Relaxed structures from a DFT study of interstitial H in amorphous In-Zn oxide (In:Zn = 1:1)

They can include metastable forms and reference structures, such as a clean host or a free molecule. Learned potentials proposed many of the starting structures, and made any amorphous part.

A periodic cell (HIn36O90Zn36, charge +1), relaxed in r2SCAN:
163
Lattice="12.7562 0 0 0 12.7562 0 0 0 12.7562" pbc="T T T"
O 0.461 7.25 0.173
In 4.656 7.719 0.245
In 8.981 0.844 0.317
O 10.899 12.322 0.278
O 6.841 1.628 0.538
O 2.078 3.856 0.558
O 6.851 7.375 0.698
O 3.913 11.133 0.707
O 3.459 1.065 0.848
In 5.459 12.721 0.922
Zn 4.065 4.431 0.973
In 10.751 4.144 1.061
In 11.076 10.346 1.116
In 2.034 12.231 1.117
O 10.389 2.12 1.232
O 3.555 6.209 1.229
O 6.619 10.902 1.198
O 10.561 6.273 1.286
O 9.16 9.522 1.268
O 0.541 10.544 1.269
O 7.599 4.719 1.512
Zn 11.78 0.75 1.555
O 0.821 1.249 1.879
Zn 6.715 3.042 1.857
H 9.848 6.578 1.908
O 8.624 0.263 2.227
Zn 4.991 10.238 2.229
In 0.064 6.806 2.305
O 4.903 8.316 2.264
O 4.839 3.379 2.403
O 12.583 4.656 2.384
In 1.495 3.426 2.499
O 11.734 8.59 2.452
In 8.209 11.051 2.619
Zn 3.883 1.718 2.69
In 6.787 7.39 2.863
O 1.734 7.919 3.001
O 5.054 0.251 3.07
Zn 8.444 4.838 3.237
O 8.849 6.815 3.241
In 3.543 6.969 3.231
In 0.889 9.778 3.169
O 10.314 10.74 3.226
O 10.143 3.819 3.253
O 1.988 11.707 3.334
In 9.658 1.696 3.391
In 9.819 8.689 3.413
O 7.65 9.222 3.539
O 11.453 0.462 3.586
O 7.528 2.402 3.583
O 2.416 2.066 3.917
O 5.381 6.062 3.921
Zn 6.66 0.647 4.035
O 2.532 4.888 3.956
In 0.749 0.724 4.051
Zn 4.609 4.27 4.098
O 4.848 10.329 4.129
In 11.708 4.511 4.44
Zn 3.755 11.833 4.35
O 12.629 6.404 4.536
O 7.615 11.814 4.565
Zn 11.257 11.508 4.709
O 0.095 2.774 5.012
O 12.623 9.731 4.962
O 8.127 4.949 5.139
In 6.578 9.916 5.258
Zn 1.731 6.343 5.423
Zn 8.763 6.74 5.414
O 10.038 8.261 5.54
O 9.489 1.643 5.565
In 7.72 3.003 5.61
O 3.402 7.371 5.565
O 6.892 7.734 5.628
Zn 11.978 7.936 5.632
O 4.396 3.303 5.734
In 2.241 3.354 5.71
Zn 5.233 6.588 5.851
O 0.48 12.39 5.879
O 6.732 1.168 6.092
O 3.67 12.705 6.098
Zn 11.273 2.271 6.231
Zn 1.057 10.43 6.245
Zn 4.795 1.531 6.304
In 8.528 12.504 6.391
O 10.954 4.265 6.466
O 10.455 11.478 6.481
O 1.61 5.013 6.849
O 8.025 10.445 6.856
Zn 1.958 0.334 6.965
Zn 3.762 8.69 7.004
Zn 9.765 9.607 7.017
O 5.329 9.931 6.998
O 2.655 10.315 7.227
O 12.562 7.109 7.284
Zn 12.402 5.192 7.414
Zn 7.324 7.171 7.402
O 2.09 2.224 7.539
O 7.498 3.486 7.628
Zn 9.337 4.419 7.67
O 9.025 6.31 7.745
O 5.665 6.22 7.783
O 11.535 1.338 7.871
In 4.386 11.602 7.946
In 11.944 11.978 7.907
O 12.752 10.054 7.954
O 4.937 0.993 8.286
Zn 6.829 1.671 8.309
Zn 6.876 9.986 8.292
O 8.318 0.376 8.501
Zn 2.079 4.759 8.729
O 1.071 12.672 8.715
In 6.121 4.518 8.873
O 3.884 8.22 8.942
In 12.101 8.221 8.919
O 10.162 9.044 8.938
Zn 3.609 2.199 8.956
O 0.115 4.103 9.021
O 7.391 8.31 9.015
Zn 1.746 10.202 8.973
In 0.506 2.02 9.083
O 3.991 4.106 9.074
O 9.772 3.406 9.331
O 5.922 11.146 9.433
In 10.109 1.232 9.47
In 9.109 7.196 9.653
In 5.686 7.519 9.835
O 3.224 11.238 9.813
O 11.01 12.004 9.862
O 6.62 2.782 10.057
O 11.167 6.551 10.117
O 0.979 8.759 10.155
O 2.324 1.843 10.448
O 7.193 5.801 10.352
In 7.383 12.271 10.382
Zn 2.09 12.662 10.442
In 11.321 4.246 10.482
In 2.673 7.529 10.452
Zn 10.225 10.327 10.522
O 2.018 5.55 10.589
O 11.839 1.845 10.696
Zn 8.353 3.249 10.761
Zn 3.854 4.732 10.93
O 8.676 1.144 11.084
O 4.501 6.531 11.227
O 8.491 10.751 11.274
In 4.525 10.699 11.357
Zn 12.058 12.719 11.449
O 5.598 12.723 11.541
Zn 5.797 2.029 11.643
O 5.78 9.025 11.569
O 9.053 7.54 11.743
O 11.492 9.389 11.934
O 1.076 11.929 11.9
O 9.374 4.32 11.988
O 3.003 8.928 12.032
O 4.517 3.407 12.107
In 11.178 7.206 12.176
In 0.929 9.417 12.247
Zn 2.785 2.328 12.274
O 12.046 4.836 12.284
Zn 1.159 5.361 12.398
In 7.894 5.811 12.465
In 7.701 9.255 12.561

A periodic cell (HIn36O90Zn36, charge +1), relaxed in HSE06:
163
Lattice="12.7562 0 0 0 12.7562 0 0 0 12.7562" pbc="T T T"
O 0.421 7.188 0.198
In 4.645 7.721 0.238
In 8.977 0.855 0.329
O 10.891 12.314 0.291
O 6.844 1.631 0.549
O 2.073 3.848 0.575
O 6.847 7.39 0.678
O 3.928 11.14 0.679
O 3.465 1.058 0.853
In 5.461 12.729 0.923
Zn 4.058 4.42 0.98
In 10.745 4.134 1.051
In 11.078 10.338 1.104
In 2.04 12.23 1.102
O 10.385 2.122 1.231
O 3.593 6.209 1.244
O 0.555 10.494 1.229
O 6.636 10.927 1.205
O 10.54 6.252 1.283
O 9.158 9.536 1.258
O 7.563 4.748 1.52
Zn 11.77 0.743 1.571
O 0.811 1.253 1.898
Zn 6.709 3.053 1.867
H 9.832 6.561 1.901
O 8.643 0.26 2.231
O 4.904 8.328 2.246
Zn 5.014 10.248 2.222
In 0.058 6.79 2.333
O 4.834 3.378 2.415
O 12.579 4.654 2.384
O 11.727 8.569 2.447
In 1.475 3.414 2.501
In 8.223 11.052 2.622
Zn 3.883 1.716 2.694
In 6.78 7.401 2.825
O 1.732 7.913 2.984
O 5.067 0.255 3.065
O 10.152 3.812 3.248
Zn 8.453 4.835 3.233
O 8.827 6.827 3.222
In 3.553 6.991 3.218
In 0.887 9.769 3.15
O 10.327 10.725 3.214
O 1.981 11.691 3.303
In 9.662 1.696 3.394
In 9.816 8.688 3.397
O 7.648 9.22 3.534
O 11.451 0.464 3.598
O 7.548 2.406 3.585
O 2.4 2.07 3.908
O 5.383 6.09 3.915
Zn 6.68 0.644 4.028
In 0.749 0.718 4.038
O 2.522 4.891 3.954
Zn 4.584 4.293 4.092
O 4.874 10.342 4.124
Zn 3.758 11.828 4.346
In 11.707 4.497 4.439
O 12.623 6.384 4.539
O 7.638 11.812 4.567
Zn 11.256 11.502 4.709
O 12.655 9.717 4.949
O 0.093 2.777 5.004
O 8.151 4.939 5.142
In 6.588 9.924 5.257
Zn 1.758 6.318 5.404
Zn 8.721 6.766 5.372
O 10.037 8.266 5.517
O 9.489 1.638 5.561
In 7.738 2.999 5.607
O 3.409 7.386 5.558
Zn 11.974 7.926 5.628
In 2.233 3.347 5.704
O 4.369 3.29 5.713
O 6.906 7.753 5.662
Zn 5.242 6.61 5.848
O 0.49 12.393 5.86
O 6.742 1.175 6.082
O 3.666 12.695 6.101
Zn 11.276 2.266 6.236
Zn 4.797 1.525 6.295
Zn 1.044 10.44 6.265
In 8.532 12.505 6.394
O 10.962 4.261 6.462
O 10.462 11.486 6.489
O 1.613 5.006 6.841
O 8.024 10.457 6.858
Zn 1.952 0.337 6.962
Zn 3.759 8.71 7.011
Zn 9.762 9.609 7.006
O 5.327 9.956 6.987
O 12.546 7.118 7.297
O 2.65 10.325 7.256
Zn 12.412 5.195 7.405
Zn 7.327 7.152 7.431
O 2.077 2.227 7.53
O 7.494 3.489 7.617
Zn 9.338 4.429 7.665
O 5.67 6.209 7.783
O 9.026 6.312 7.785
O 11.534 1.33 7.878
In 11.938 11.981 7.928
O 12.748 10.066 7.976
In 4.385 11.608 7.95
O 4.932 0.994 8.274
Zn 6.829 1.672 8.302
Zn 6.863 9.98 8.286
O 8.325 0.382 8.505
Zn 2.087 4.75 8.724
O 1.065 12.677 8.719
Zn 3.606 2.21 8.939
In 6.131 4.517 8.87
O 3.907 8.206 8.945
In 12.109 8.221 8.932
O 10.179 9.042 8.94
O 0.118 4.1 9.018
O 7.386 8.313 9.034
Zn 1.739 10.22 9
In 0.507 2.021 9.08
O 4.008 4.113 9.068
O 9.774 3.408 9.333
O 5.931 11.17 9.424
In 10.109 1.236 9.471
In 9.12 7.218 9.659
In 5.696 7.511 9.848
O 3.232 11.251 9.838
O 11.01 12.017 9.874
O 6.626 2.786 10.054
O 11.164 6.555 10.137
O 0.982 8.745 10.169
O 2.323 1.877 10.429
O 7.163 5.794 10.363
In 2.691 7.529 10.436
In 7.4 12.266 10.384
Zn 2.096 12.688 10.447
In 11.327 4.23 10.465
Zn 10.232 10.33 10.523
O 2.027 5.563 10.583
O 11.825 1.875 10.673
Zn 8.362 3.248 10.757
Zn 3.865 4.737 10.921
O 8.686 1.126 11.096
O 4.504 6.539 11.227
O 8.481 10.727 11.252
In 4.556 10.733 11.352
Zn 12.051 0.006 11.468
O 5.63 12.72 11.55
Zn 5.809 2.041 11.649
O 5.764 9.044 11.578
O 9.036 7.528 11.739
O 1.079 12.112 11.949
O 9.343 4.323 12.012
O 11.495 9.345 11.953
O 4.506 3.406 12.104
O 2.974 8.868 12.057
In 11.141 7.178 12.185
Zn 2.782 2.32 12.277
O 12.028 4.793 12.271
In 0.914 9.245 12.311
Zn 1.139 5.317 12.373
In 7.874 5.809 12.462
In 7.695 9.261 12.56

A periodic cell (In36O90Zn36), relaxed in r2SCAN:
162
Lattice="12.7562 0 0 0 12.7562 0 0 0 12.7562" pbc="T T T"
O 0.499 7.247 0.105
In 4.655 7.734 0.249
In 8.997 0.881 0.325
O 10.916 12.361 0.283
O 6.852 1.637 0.555
O 2.14 3.865 0.577
O 6.83 7.401 0.725
O 3.925 11.145 0.714
O 3.471 1.073 0.86
In 5.469 12.732 0.931
Zn 4.107 4.423 0.98
In 10.79 4.222 1.076
In 11.087 10.403 1.133
In 2.042 12.233 1.125
O 10.383 2.176 1.242
O 3.596 6.2 1.224
O 6.625 10.913 1.207
O 10.723 6.313 1.296
O 9.174 9.533 1.256
O 0.571 10.555 1.265
Zn 11.787 0.821 1.544
O 7.601 4.723 1.524
O 0.838 1.25 1.888
Zn 6.74 3.049 1.886
O 8.656 0.257 2.224
In 12.708 6.779 2.242
Zn 5.001 10.254 2.249
O 4.848 8.337 2.275
O 4.859 3.379 2.43
O 12.616 4.607 2.44
O 11.765 8.656 2.423
In 1.524 3.41 2.495
In 8.219 11.056 2.641
Zn 3.894 1.721 2.705
In 6.724 7.414 2.889
O 1.678 7.862 2.964
O 5.058 0.247 3.08
Zn 8.521 4.897 3.218
In 3.497 6.949 3.217
In 0.886 9.743 3.16
O 10.292 10.7 3.233
O 10.154 3.812 3.3
In 9.805 8.595 3.269
O 1.986 11.697 3.348
In 9.668 1.703 3.396
O 8.713 6.835 3.35
O 7.612 9.244 3.528
O 11.456 0.445 3.579
O 7.534 2.376 3.593
O 2.424 2.053 3.933
O 5.337 6.086 3.949
O 2.541 4.882 3.973
Zn 6.653 0.649 4.058
In 0.744 0.715 4.061
Zn 4.61 4.28 4.119
O 4.849 10.346 4.149
Zn 3.741 11.838 4.365
In 11.73 4.504 4.457
O 12.604 6.415 4.541
O 7.622 11.827 4.582
Zn 11.246 11.464 4.695
O 0.104 2.753 5.043
O 12.63 9.731 4.964
O 8.131 4.947 5.151
In 6.584 9.933 5.27
Zn 1.701 6.357 5.408
Zn 8.71 6.778 5.392
O 10.016 8.283 5.495
O 9.495 1.637 5.575
In 7.734 3.012 5.608
O 3.362 7.399 5.582
Zn 11.936 7.937 5.63
In 2.237 3.356 5.716
O 6.846 7.763 5.668
O 4.392 3.311 5.753
Zn 5.192 6.621 5.878
O 0.49 12.393 5.897
O 6.739 1.181 6.109
O 3.676 12.72 6.112
Zn 11.276 2.267 6.24
Zn 1.056 10.431 6.248
Zn 4.803 1.544 6.319
In 8.542 12.511 6.402
O 10.962 4.257 6.48
O 10.461 11.475 6.477
O 1.606 5.025 6.845
O 8.028 10.456 6.873
Zn 1.962 0.342 6.978
Zn 3.753 8.716 7.015
Zn 9.764 9.595 6.992
O 5.326 9.955 7.01
O 2.652 10.341 7.239
O 12.525 7.117 7.298
Zn 12.401 5.199 7.421
Zn 7.335 7.161 7.415
O 2.095 2.234 7.556
O 7.506 3.496 7.636
Zn 9.345 4.425 7.667
O 5.665 6.23 7.8
O 9.033 6.313 7.783
O 11.536 1.336 7.877
In 11.943 11.98 7.907
O 12.749 10.056 7.959
In 4.393 11.621 7.959
O 4.949 1.007 8.302
Zn 6.843 1.687 8.314
Zn 6.874 9.992 8.303
O 8.327 0.387 8.511
Zn 2.084 4.763 8.723
O 1.074 12.673 8.726
In 6.136 4.53 8.888
O 3.888 8.235 8.949
In 12.096 8.228 8.944
O 10.157 9.041 8.942
Zn 3.617 2.212 8.965
O 0.117 4.112 9.021
O 7.391 8.317 9.021
Zn 1.736 10.232 8.982
In 0.505 2.029 9.093
O 4.006 4.115 9.075
O 9.793 3.42 9.339
O 5.93 11.162 9.444
In 10.118 1.242 9.484
In 9.104 7.197 9.683
In 5.69 7.526 9.842
O 3.232 11.256 9.82
O 11.003 11.996 9.857
O 6.644 2.797 10.066
O 11.169 6.572 10.201
O 0.985 8.78 10.156
O 7.2 5.812 10.375
In 7.391 12.291 10.391
O 2.335 1.859 10.454
In 11.33 4.283 10.502
In 2.672 7.54 10.456
Zn 10.214 10.329 10.523
Zn 2.099 12.681 10.451
O 2.036 5.557 10.57
O 11.85 1.806 10.685
Zn 8.373 3.303 10.765
Zn 3.864 4.741 10.933
O 8.68 1.171 11.093
O 4.5 6.545 11.23
O 8.49 10.774 11.286
In 4.525 10.711 11.365
Zn 12.072 12.709 11.441
O 5.605 12.74 11.55
O 5.781 9.04 11.571
Zn 5.827 2.042 11.653
O 9.012 7.599 11.752
O 11.491 9.43 11.95
O 1.091 11.947 11.905
O 9.403 4.389 11.975
O 3.016 8.946 12.029
O 4.541 3.413 12.1
Zn 2.802 2.337 12.28
O 12.195 4.55 12.292
In 11.131 7.28 12.254
In 0.932 9.392 12.263
Zn 1.174 5.353 12.385
In 7.928 5.853 12.523
In 7.689 9.279 12.574

A periodic cell (HIn36O90Zn36, net moment 1 μB), relaxed in r2SCAN:
163
Lattice="12.7562 0 0 0 12.7562 0 0 0 12.7562" pbc="T T T"
O 0.483 7.238 0.075
In 4.787 7.662 0.215
In 8.958 0.9 0.318
O 10.897 12.323 0.295
In 8.487 6.155 0.527
O 6.814 1.62 0.566
O 2.153 3.847 0.583
O 3.887 11.132 0.702
O 6.881 7.472 0.85
O 3.433 1.057 0.861
Zn 4.129 4.382 0.948
In 5.432 12.723 0.916
In 10.854 4.155 1.045
O 3.607 6.172 1.11
O 10.64 6.288 1.127
In 11.079 10.36 1.139
In 2.012 12.227 1.118
O 10.387 2.146 1.227
O 6.599 10.912 1.214
O 9.163 9.556 1.253
O 0.553 10.529 1.261
Zn 11.767 0.77 1.542
O 7.683 4.616 1.653
O 0.807 1.26 1.893
Zn 6.718 3.017 1.897
O 8.646 0.274 2.222
In 12.7 6.803 2.193
Zn 4.945 10.225 2.208
O 4.82 8.306 2.273
O 4.833 3.353 2.425
O 12.6 4.654 2.398
In 1.505 3.415 2.483
O 11.716 8.611 2.459
In 8.224 11.07 2.623
Zn 3.846 1.71 2.698
O 1.677 7.88 2.838
O 8.671 6.836 2.935
O 5.03 0.262 3.077
In 3.445 6.895 3.111
In 6.656 7.49 3.147
In 0.905 9.745 3.149
O 10.168 3.787 3.298
Zn 8.516 4.908 3.347
O 10.295 10.682 3.252
O 1.964 11.708 3.343
In 9.662 1.701 3.391
In 9.753 8.584 3.354
O 11.441 0.446 3.583
O 7.52 2.379 3.615
O 7.682 9.295 3.589
O 2.384 2.061 3.945
O 2.501 4.867 3.943
O 5.227 6.026 3.928
In 0.724 0.715 4.058
Zn 6.617 0.657 4.064
Zn 4.556 4.226 4.12
O 4.82 10.372 4.106
H 10.219 6.142 4.266
In 11.744 4.543 4.426
Zn 3.729 11.866 4.364
O 12.685 6.439 4.52
O 7.619 11.861 4.574
Zn 11.217 11.49 4.7
O 12.662 9.763 4.949
O 0.06 2.801 5.072
O 8.174 5.018 5.242
In 6.537 10.007 5.258
Zn 1.706 6.357 5.428
O 3.257 7.483 5.544
O 6.576 7.838 5.472
O 10.083 8.227 5.547
O 9.494 1.655 5.577
In 7.751 3.003 5.596
Zn 12.055 7.997 5.588
In 2.199 3.349 5.737
O 4.351 3.315 5.786
Zn 9.563 6.308 5.783
Zn 5.018 6.644 5.822
O 0.444 12.435 5.906
O 6.714 1.183 6.101
O 3.637 12.746 6.115
Zn 4.798 1.545 6.334
Zn 11.244 2.315 6.26
Zn 1.029 10.495 6.264
In 8.514 12.52 6.411
O 10.89 4.374 6.481
O 10.435 11.473 6.48
O 1.588 5.026 6.859
O 8.007 10.451 6.856
Zn 1.926 0.355 6.995
Zn 3.728 8.772 6.976
Zn 9.735 9.593 7.014
O 5.281 10.028 6.987
Zn 7.353 7.124 7.063
O 12.496 7.123 7.272
O 2.618 10.38 7.256
Zn 12.394 5.208 7.449
O 2.039 2.24 7.575
O 7.51 3.452 7.594
O 5.663 6.224 7.623
O 9.053 6.307 7.653
Zn 9.29 4.371 7.787
O 11.448 1.389 7.915
In 11.877 12.02 7.93
O 12.706 10.086 7.961
In 4.359 11.65 7.981
O 4.931 1.022 8.323
Zn 6.832 9.975 8.276
Zn 6.839 1.684 8.39
O 8.297 0.38 8.501
In 6.038 4.499 8.678
Zn 2.05 4.76 8.744
O 1.019 12.686 8.736
O 7.381 8.239 8.782
O 3.903 8.201 8.883
In 12.078 8.239 8.916
O 10.126 9.01 8.933
Zn 3.567 2.198 8.975
O 0.081 4.12 9.041
O 3.962 4.106 9.034
Zn 1.695 10.242 8.987
In 0.444 2.031 9.12
O 9.714 3.472 9.437
O 5.895 11.123 9.44
In 10.015 1.295 9.56
In 9.016 7.162 9.651
In 5.728 7.453 9.684
O 3.198 11.252 9.832
O 10.953 12.007 9.864
O 6.645 2.889 10.046
O 7.319 5.708 9.983
O 11.127 6.548 10.117
O 0.992 8.744 10.128
In 2.727 7.541 10.434
In 7.362 12.224 10.399
O 2.287 1.854 10.457
In 11.298 4.279 10.547
Zn 10.199 10.315 10.505
Zn 2.065 12.676 10.458
O 2.083 5.562 10.577
O 11.791 1.811 10.715
Zn 8.16 3.976 10.72
Zn 3.927 4.725 10.908
O 8.604 1.026 11.107
O 4.599 6.519 11.143
O 8.456 10.678 11.219
In 4.516 10.666 11.358
Zn 12.019 12.688 11.443
O 5.799 8.997 11.527
O 5.574 12.714 11.543
Zn 5.913 2.049 11.615
O 9.027 7.631 11.735
O 11.521 9.444 11.917
O 1.056 11.92 11.9
O 9.428 4.546 12.044
O 3.039 8.925 12.007
O 4.536 3.365 12.069
In 11.184 7.309 12.119
In 0.962 9.414 12.231
Zn 2.803 2.322 12.269
O 12.269 4.495 12.287
Zn 1.226 5.346 12.374
In 7.673 9.281 12.581

A periodic cell (HIn36O90Zn36, net moment 1 μB), relaxed in HSE06:
163
Lattice="12.7562 0 0 0 12.7562 0 0 0 12.7562" pbc="T T T"
In 8.236 5.944 0.134
O 0.403 7.158 0.219
In 8.955 0.946 0.328
In 4.764 7.669 0.258
O 10.892 12.345 0.325
O 6.821 1.644 0.565
O 2.092 3.85 0.576
O 3.919 11.131 0.689
O 3.457 1.053 0.862
O 6.937 7.425 0.866
In 5.453 12.727 0.922
Zn 4.076 4.398 0.961
In 10.782 4.186 1.09
O 10.22 6.23 1.133
In 11.112 10.365 1.101
In 2.031 12.238 1.1
O 10.382 2.175 1.244
O 3.621 6.197 1.198
O 0.582 10.478 1.219
O 6.639 10.929 1.226
O 9.198 9.593 1.271
Zn 11.77 0.792 1.572
O 7.552 4.727 1.679
O 0.807 1.308 1.921
Zn 6.675 3.04 1.889
O 8.642 0.302 2.232
Zn 4.992 10.235 2.205
H 9.494 6.609 2.348
O 4.912 8.313 2.287
O 4.805 3.366 2.426
O 12.576 4.7 2.395
In 0.095 6.817 2.361
In 1.479 3.428 2.491
O 11.726 8.556 2.454
In 8.263 11.084 2.608
Zn 3.854 1.703 2.696
O 1.757 7.948 2.936
O 5.067 0.272 3.07
In 6.765 7.455 3.065
O 8.974 6.815 3.215
In 3.533 6.956 3.175
In 0.915 9.8 3.163
O 10.388 10.766 3.245
O 10.177 3.82 3.306
Zn 8.44 4.771 3.344
O 1.977 11.724 3.303
In 9.674 1.712 3.405
In 9.873 8.748 3.478
O 11.458 0.513 3.61
O 7.549 2.432 3.61
O 7.754 9.256 3.563
O 2.399 2.094 3.937
O 2.503 4.908 3.949
O 5.329 6.033 3.909
Zn 6.678 0.648 4.032
In 0.755 0.741 4.05
Zn 4.544 4.25 4.112
O 4.88 10.376 4.106
Zn 3.76 11.854 4.349
In 11.757 4.498 4.458
O 12.646 6.403 4.565
O 7.66 11.829 4.563
Zn 11.283 11.574 4.749
O 12.701 9.71 4.968
O 0.089 2.779 5.066
O 8.216 4.964 5.226
In 6.579 9.968 5.245
Zn 1.762 6.318 5.428
O 3.341 7.444 5.549
O 6.744 7.796 5.474
O 9.489 1.638 5.579
In 7.746 2.97 5.621
O 10.114 8.236 5.56
In 2.215 3.341 5.743
Zn 9.228 6.517 5.667
Zn 12.08 7.962 5.676
O 4.354 3.298 5.768
Zn 5.131 6.631 5.795
O 0.446 12.398 5.863
O 6.715 1.158 6.075
O 3.622 12.702 6.11
Zn 4.782 1.509 6.306
Zn 11.258 2.281 6.272
Zn 1.023 10.468 6.318
In 8.523 12.5 6.412
O 10.939 4.316 6.466
O 10.456 11.483 6.515
O 8.024 10.434 6.849
O 1.594 5.009 6.862
Zn 1.908 0.341 6.981
Zn 3.757 8.733 7.019
Zn 9.77 9.611 7.05
O 5.305 10.006 6.974
Zn 7.296 7.186 7.212
O 2.628 10.33 7.307
Zn 12.397 5.201 7.448
O 12.535 7.121 7.353
O 2.033 2.223 7.555
O 7.486 3.462 7.593
O 5.646 6.233 7.646
Zn 9.307 4.414 7.681
O 9.028 6.337 7.661
O 11.469 1.353 7.928
O 12.717 10.075 8.026
In 4.351 11.614 7.983
In 11.885 11.995 7.994
O 4.904 0.987 8.291
Zn 6.836 9.992 8.274
Zn 6.81 1.654 8.359
O 8.293 0.368 8.497
In 6.025 4.508 8.675
O 1.026 12.688 8.742
Zn 2.044 4.761 8.758
Zn 3.57 2.203 8.945
O 3.96 8.193 8.943
O 7.374 8.273 8.88
O 3.96 4.118 9.034
In 12.094 8.213 8.997
O 10.159 9.015 8.95
Zn 1.709 10.218 9.045
In 0.458 2.03 9.112
O 0.089 4.114 9.056
O 9.72 3.465 9.341
In 10.009 1.29 9.535
O 5.899 11.132 9.451
In 9.052 7.172 9.625
In 5.757 7.459 9.797
O 3.204 11.245 9.881
O 10.966 12.029 9.914
O 6.574 2.84 10.004
O 7.291 5.694 10.047
O 11.1 6.542 10.164
O 1.009 8.707 10.195
O 2.293 1.896 10.433
In 2.762 7.524 10.447
In 7.382 12.213 10.416
In 11.278 4.215 10.518
Zn 10.222 10.31 10.537
Zn 2.083 12.7 10.465
Zn 8.153 3.833 10.571
O 2.075 5.571 10.606
O 11.759 1.907 10.693
Zn 3.916 4.714 10.908
O 8.624 1.02 11.108
O 4.614 6.499 11.209
O 8.461 10.658 11.224
In 4.551 10.682 11.374
Zn 12.007 0.033 11.485
Zn 5.879 2.045 11.622
O 5.802 8.996 11.597
O 5.611 12.703 11.561
O 8.966 7.599 11.69
O 9.316 4.358 12
O 11.513 9.333 11.956
O 1.05 12.215 11.978
O 4.517 3.373 12.095
O 3.025 8.834 12.078
In 11.101 7.196 12.215
Zn 2.789 2.311 12.277
O 12.072 4.732 12.29
In 0.946 9.169 12.345
Zn 1.154 5.311 12.365
In 7.713 9.265 12.602

A periodic cell (HIn36O90Zn36, charge -1), relaxed in r2SCAN:
163
Lattice="12.7562 0 0 0 12.7562 0 0 0 12.7562" pbc="T T T"
O 0.47 7.223 0.068
In 4.744 7.657 0.225
In 8.963 0.898 0.317
O 10.893 12.305 0.292
O 6.822 1.602 0.565
O 2.136 3.814 0.586
In 8.474 6.185 0.561
O 3.876 11.125 0.702
O 6.823 7.457 0.802
O 3.431 1.051 0.862
In 5.427 12.717 0.922
Zn 4.103 4.358 0.966
In 10.804 4.169 1.083
O 3.575 6.147 1.105
O 10.622 6.307 1.14
In 11.062 10.336 1.137
In 2.002 12.225 1.115
O 10.399 2.14 1.204
O 9.14 9.534 1.236
O 0.537 10.524 1.248
O 6.582 10.901 1.212
Zn 11.757 0.756 1.546
O 7.882 4.507 1.618
O 0.795 1.255 1.899
Zn 6.771 3.013 1.898
O 8.668 0.258 2.216
In 12.721 6.812 2.21
Zn 4.926 10.201 2.21
O 4.771 8.281 2.289
O 4.889 3.337 2.403
O 12.59 4.683 2.407
In 1.468 3.399 2.493
O 11.703 8.598 2.479
In 8.214 11.06 2.615
Zn 3.846 1.724 2.694
O 1.714 7.938 2.708
O 8.57 6.842 2.866
O 5.021 0.263 3.077
In 3.371 6.828 3.136
In 0.905 9.754 3.145
In 6.601 7.499 3.157
O 10.273 10.655 3.231
O 10.194 3.748 3.323
In 9.713 8.536 3.337
O 1.962 11.705 3.335
In 9.663 1.696 3.396
Zn 8.591 4.945 3.366
O 11.442 0.421 3.589
O 7.522 2.342 3.615
O 7.654 9.298 3.584
O 2.56 4.78 3.849
O 5.185 6.031 3.945
O 2.393 2.025 3.955
Zn 6.605 0.65 4.07
In 0.719 0.712 4.065
Zn 4.578 4.202 4.098
O 4.821 10.38 4.109
H 10.466 6.096 4.371
Zn 3.728 11.877 4.357
In 11.74 4.636 4.453
O 0.103 6.493 4.538
O 7.623 11.863 4.57
Zn 11.197 11.451 4.681
O 12.662 9.78 4.943
O 0.072 2.849 5.039
O 8.086 5.024 5.225
In 6.542 10.02 5.262
O 6.551 7.852 5.482
Zn 11.976 7.979 5.499
O 10.053 8.3 5.534
O 9.491 1.657 5.584
In 7.735 3.022 5.582
O 3.253 7.519 5.6
In 2.197 3.407 5.695
Zn 9.55 6.298 5.725
O 4.355 3.33 5.787
Zn 1.609 6.598 5.785
Zn 5.007 6.638 5.834
O 0.464 12.443 5.917
O 6.708 1.191 6.103
O 3.649 12.75 6.116
Zn 11.257 2.323 6.241
Zn 4.792 1.561 6.329
Zn 1.035 10.496 6.262
In 8.52 12.541 6.405
O 10.923 4.313 6.547
O 10.441 11.492 6.471
O 1.61 5.024 6.916
O 8.003 10.484 6.866
Zn 1.938 0.383 6.986
Zn 7.367 7.098 7.039
Zn 3.762 8.806 6.998
Zn 9.729 9.613 6.992
O 5.291 10.059 6.992
O 12.606 7.13 7.219
O 2.62 10.395 7.266
Zn 12.391 5.192 7.485
O 2.038 2.266 7.556
O 7.516 3.448 7.598
O 5.663 6.227 7.627
O 9.073 6.304 7.635
Zn 9.306 4.365 7.773
O 11.456 1.386 7.904
In 11.886 12.024 7.919
O 12.717 10.091 7.962
In 4.361 11.671 7.987
O 4.931 1.034 8.325
Zn 6.838 9.979 8.282
Zn 6.843 1.691 8.388
O 8.296 0.382 8.502
In 6.046 4.498 8.673
O 1.027 12.698 8.732
Zn 2.054 4.733 8.789
O 7.386 8.238 8.766
O 3.915 8.212 8.894
In 12.09 8.229 8.878
O 10.142 9.008 8.913
Zn 3.561 2.209 8.96
Zn 1.699 10.243 8.996
In 0.441 2.033 9.107
O 0.084 4.12 9.083
O 3.976 4.109 9.051
O 9.708 3.459 9.433
O 5.894 11.132 9.44
In 10.013 1.293 9.546
In 9.025 7.158 9.629
In 5.742 7.454 9.69
O 3.195 11.261 9.839
O 10.959 12.002 9.858
O 7.313 5.714 9.973
O 6.651 2.892 10.056
O 11.143 6.55 10.082
O 0.993 8.732 10.121
O 2.287 1.867 10.446
In 2.729 7.532 10.428
In 7.364 12.221 10.4
Zn 10.208 10.302 10.499
Zn 2.06 12.688 10.457
In 11.281 4.249 10.577
O 2.09 5.553 10.603
O 11.785 1.814 10.708
Zn 8.163 3.991 10.718
Zn 3.945 4.724 10.928
O 8.613 1.01 11.105
O 4.598 6.521 11.141
O 8.453 10.657 11.197
In 4.511 10.671 11.36
Zn 12.01 12.692 11.445
O 5.779 9.002 11.511
O 5.572 12.708 11.547
Zn 5.921 2.047 11.623
O 9.021 7.621 11.718
O 11.515 9.417 11.917
O 1.052 11.967 11.908
O 9.452 4.582 12.003
O 3.027 8.912 12.01
O 4.535 3.352 12.079
In 11.174 7.267 12.105
Zn 2.8 2.31 12.264
O 12.241 4.518 12.318
In 0.948 9.354 12.255
Zn 1.22 5.324 12.393
In 7.653 9.262 12.56
